Relaxed structures from a DFT study of the reaction SiH3Cl(g) → SiH3* + Cl* (dissociative adsorption) at two neighbouring top atoms (bare C and bare C) on otherwise H-covered 4H-SiC(000-1)

They can include metastable forms and reference structures, such as a clean host or a free molecule. Learned potentials proposed many of the starting structures, and made any amorphous part.

A slab (C48ClH25Si49, net moment 2 μB), relaxed in r2SCAN+rVV10 with the first 36 atoms held:
123
Lattice="10.6518 0 0 -5.3259 9.2247 0 0 0 27.5" pbc="T T F"
H 3.551 0 6
H 8.877 0 6
H 0.888 1.538 6
H 6.213 1.538 6
H -1.775 3.075 6
H 3.551 3.075 6
H 0.888 4.612 6
H 6.213 4.612 6
H -1.775 6.15 6
H 3.551 6.15 6
H -4.438 7.687 6
H 0.888 7.687 6
Si 3.551 0 7.49
Si 8.877 0 7.49
Si 0.888 1.538 7.49
Si 6.213 1.538 7.49
Si -1.775 3.075 7.49
Si 3.551 3.075 7.49
Si 0.888 4.612 7.49
Si 6.213 4.612 7.49
Si -1.775 6.15 7.49
Si 3.551 6.15 7.49
Si -4.438 7.687 7.49
Si 0.888 7.687 7.49
C 0 0 8.117
C 5.326 0 8.117
C 2.663 1.538 8.117
C 7.989 1.538 8.117
C 0 3.075 8.117
C 5.326 3.075 8.117
C -2.663 4.612 8.117
C 2.663 4.612 8.117
C 0 6.15 8.117
C 5.326 6.15 8.117
C -2.663 7.687 8.117
C 2.663 7.687 8.117
Si 0 0 10.007
Si 5.325 0 10.008
Si 2.664 1.538 10.009
Si 7.99 1.538 10.007
Si 0 3.075 10.007
Si 5.325 3.075 10.009
Si -2.663 4.612 10.007
Si 2.663 4.612 10.008
Si 5.326 6.149 10.007
Si 0 6.15 10.007
Si -2.663 7.687 10.008
Si 2.663 7.688 10.007
C 8.877 0 10.642
C 0.887 1.537 10.64
C 6.215 1.538 10.64
C -1.775 3.075 10.643
C 3.55 3.075 10.645
C 0.887 4.613 10.64
C 6.215 4.612 10.641
C -1.775 6.149 10.641
C 3.55 6.151 10.639
C -4.439 7.687 10.641
C 0.888 7.688 10.641
C -1.776 9.224 10.644
Si 8.876 0.001 12.526
Si 0.882 1.539 12.523
Si 6.22 1.537 12.523
Si -1.776 3.075 12.527
Si 3.55 3.079 12.534
Si 0.885 4.614 12.524
Si 6.217 4.614 12.524
Si -1.776 6.146 12.525
Si 3.551 6.153 12.522
Si 0.892 7.686 12.525
Si 6.211 7.685 12.525
Si -1.775 9.222 12.532
C 1.768 0.001 13.149
C 4.447 1.536 13.14
C 1.766 3.075 13.148
C 4.443 4.622 13.147
C -0.883 7.679 13.15
C 7.102 0 13.156
C 9.761 1.538 13.156
C 7.102 3.076 13.157
C -0.889 4.612 13.158
C 1.777 6.148 13.154
C -3.549 6.151 13.157
C 4.437 7.689 13.154
Si 7.102 0 15.048
Si 9.761 1.538 15.048
Si 7.101 3.077 15.049
Si -0.888 4.611 15.049
Si 1.779 6.146 15.045
Si -3.549 6.152 15.048
Si 4.435 7.689 15.045
Si 1.76 0.002 15.054
Si 4.451 1.541 15.06
Si 1.763 3.074 15.053
Si 4.446 4.627 15.052
Si -0.878 7.673 15.054
C 3.551 3.082 15.487
C -1.776 9.222 15.493
C 8.876 0 15.643
C -1.776 3.075 15.645
C 0.886 4.614 15.647
C 6.218 4.615 15.648
C 3.55 6.155 15.646
C 0.895 7.684 15.643
C 6.208 7.685 15.644
C 0.881 1.538 15.651
C 6.221 1.538 15.653
C -1.776 6.147 15.65
H 8.878 -0.001 16.744
H -1.775 3.074 16.745
H 0.888 4.615 16.747
H 6.218 4.615 16.748
H 3.549 6.157 16.747
H 0.906 7.677 16.743
H 6.196 7.68 16.743
H 0.881 1.542 16.751
H 6.223 1.542 16.753
H -1.777 6.139 16.751
H -2.877 8.362 18.294
H -0.464 8.704 18.274
Cl 3.302 1.876 18.728
Si -1.742 9.074 18.916
H -1.688 8.762 20.362
